Relaxed surfaces of YIrZn (P-62m)

Miller indices refer to the conventional cell with roughly a = 7.0 Å, c = 4.0 Å. A slab's termination, or an adsorbate's site, needn't be the most stable one. Unless it was free, the lattice is the bulk crystal's, which may come from another functional.

A (11-21) slab (12 Ir, 12 Y and 12 Zn atoms), relaxed in r2SCAN with the first 18 atoms held:
36
Lattice="8.087 0 0 -1.1817 8.0002 0 0 0 24.5248" pbc="T T F"
Zn 3.288 3.809 10.277
Ir 4.997 5.79 10.306
Y 1.259 1.458 10.793
Zn 6.378 0.31 10.978
Zn -0.625 6.355 10.978
Y 6.256 3.431 11.377
Y 2.48 6.69 11.377
Ir 4.043 1.562 11.62
Ir 0.954 4.228 11.62
Ir 0 0 12.934
Zn 5.196 6.02 12.905
Y 3.167 3.669 13.42
Zn 2.465 0.565 13.605
Zn 0.199 2.521 13.605
Y 5.57 0.901 14.004
Y 0.077 5.641 14.004
Ir 5.951 3.772 14.247
Ir 2.862 6.439 14.247
Zn 1.371 1.589 7.795
Ir 3.006 3.483 7.829
Y 6.345 7.351 8.31
Zn 5.47 4.04 8.431
Zn 3.198 6.001 8.431
Y 4.304 1.242 8.783
Y 0.6 4.439 8.783
Ir 7.069 1.99 8.99
Ir 0.935 7.284 8.99
Ir 1.916 2.22 15.508
Zn 0.192 0.222 15.605
Y 5.104 5.913 16.008
Zn 4.352 2.678 16.155
Zn 2.013 4.697 16.155
Y 7.478 3.093 16.555
Y 1.967 7.849 16.555
Ir 5.913 0.66 16.673
Ir -0.211 5.946 16.673

A (11-20) slab (9 Ir, 9 Y and 9 Zn atoms), relaxed in r2SCAN with the first 9 atoms held:
27
Lattice="3.928 0 0 0 12.2438 0 0 0 24.9615" pbc="T T F"
Zn 1.964 4.625 11.184
Zn 1.964 7.619 11.184
Ir 1.964 2.041 12.049
Ir 0 6.122 12.049
Ir 1.964 10.203 12.049
Y 0 0 12.703
Y 0 3.628 13.489
Y 0 8.616 13.489
Zn 1.964 6.122 13.777
Zn 1.964 1.495 7.838
Zn 1.964 10.749 7.838
Ir 0 0 8.537
Ir 1.964 4.03 8.687
Ir 1.964 8.213 8.687
Y 0 6.122 9.045
Y 0 2.553 9.94
Y 0 9.691 9.94
Zn 1.964 0 10.263
Zn 1.964 1.534 14.674
Zn 1.964 10.71 14.674
Ir 0 0 15.596
Ir 1.964 4.063 15.646
Ir 1.964 8.181 15.646
Y 0 6.122 16.221
Y 0 2.527 16.917
Y 0 9.717 16.917
Zn 1.964 0 17.12

A (10-11) slab (12 Ir, 12 Y and 12 Zn atoms), relaxed in r2SCAN with the first 14 atoms held:
36
Lattice="7.069 0 0 3.5345 7.2737 0 0 0 28.2178" pbc="T T F"
Zn 9.739 7.075 11.764
Ir 7.069 6.617 12.058
Y 4.189 2.121 12.609
Ir 7.069 2.121 12.609
Ir 3.534 4.899 13.16
Zn 6.205 4.442 13.454
Y 1.44 0.022 13.956
Zn 1.728 3.182 14.262
Y 8.509 6.342 14.568
Zn 6.205 1.922 15.07
Ir 3.534 1.464 15.364
Y 4.189 4.242 15.915
Ir 7.069 4.242 15.915
Ir 3.534 7.02 16.466
Zn 5.254 6.012 7.883
Y 1.334 2.202 8.135
Zn 2.614 4.987 8.589
Ir 7.08 4.508 8.832
Y 4.265 0.028 9.345
Ir 3.606 7.25 9.315
Ir 3.507 2.78 9.781
Zn 6.152 2.354 10.076
Y 4.996 5.178 10.713
Zn 1.786 1.089 10.949
Y 8.496 4.195 11.267
Zn 6.191 6.575 16.709
Y 1.436 2.166 17.272
Zn 8.867 5.27 17.557
Y 4.999 1.148 17.898
Zn 6.116 3.984 18.417
Ir 3.517 3.606 18.722
Ir 7.046 6.341 19.079
Y 4.259 6.346 19.16
Ir 7.175 1.906 19.642
Zn 2.662 1.34 19.913
Y 8.396 4.172 20.327

A (10-10) slab (9 Ir, 9 Y and 9 Zn atoms), relaxed in r2SCAN with the first 12 atoms held:
27
Lattice="3.928 0 0 0 7.069 0 0 0 33.1219" pbc="T T F"
Zn 1.964 0.864 13.228
Ir 1.964 3.534 13.772
Y 0 5.629 14.225
Y 0 2.095 15.359
Ir 1.964 0 15.813
Zn 1.964 4.399 16.356
Zn 1.964 1.806 17.853
Ir 0 3.534 17.853
Y 0 6.414 17.853
Zn 1.964 4.399 19.35
Ir 1.964 0 19.894
Y 0 2.095 20.347
Ir 1.964 0.112 7.88
Y 0 2.002 8.19
Y 0 5.628 9.171
Ir 1.964 3.51 9.712
Zn 1.964 0.852 10.301
Y 0 2.906 11.729
Zn 1.964 5.336 11.706
Ir 0 7.038 11.741
Y 0 5.647 21.458
Ir 1.964 3.56 22.057
Zn 1.964 0.898 22.425
Zn 1.964 5.459 23.846
Ir 0 0.049 23.942
Y 0 2.859 23.939
Zn 1.964 0.63 25.349

A (20-21) slab (15 Ir, 15 Y and 15 Zn atoms), relaxed in r2SCAN with the first 16 atoms held:
45
Lattice="7.069 0 0 3.5345 9.9596 0 0 0 26.612" pbc="T T F"
Zn 6.205 0.629 11.245
Y 4.189 3.098 11.272
Ir 7.069 3.098 11.272
Zn 6.205 5.567 11.298
Ir 3.534 0.295 11.674
Y 8.509 7.73 11.719
Zn 1.728 4.647 12.479
Y 1.44 1.565 13.239
Ir 3.534 9 13.284
Zn 6.205 3.727 13.659
Y 4.189 6.197 13.686
Ir 7.069 6.197 13.686
Zn 6.205 8.666 13.713
Y 4.974 0.868 14.133
Ir 3.534 3.393 14.088
Zn 8.797 7.746 14.893
Zn 5.212 8.322 7.884
Y 4.968 5.263 8.538
Ir 3.681 2.811 8.637
Y 4.205 0.016 8.873
Zn 9.657 7.523 8.891
Ir 3.536 9.865 8.926
Zn 6.19 2.328 8.977
Ir 7.015 7.097 9.242
Y 8.553 4.652 9.356
Zn 1.731 1.577 9.966
Ir 3.534 5.902 10.82
Y 4.966 8.448 10.857
Y 8.486 4.649 15.637
Ir 7.034 2.166 15.746
Zn 6.212 6.847 16.039
Zn 2.638 1.832 16.114
Y 4.177 9.314 16.107
Ir 7.12 9.302 16.127
Ir 3.53 6.496 16.542
Y 4.951 3.96 16.602
Zn 5.254 0.865 17.454
Ir 7.121 5.355 17.994
Y 8.573 7.755 18.032
Zn 2.644 0.056 18.413
Ir 3.412 2.506 18.403
Y 7.722 2.427 18.506
Zn 2.573 4.855 18.484
Ir 3.7 9.529 18.742
Y 4.982 7.016 18.816
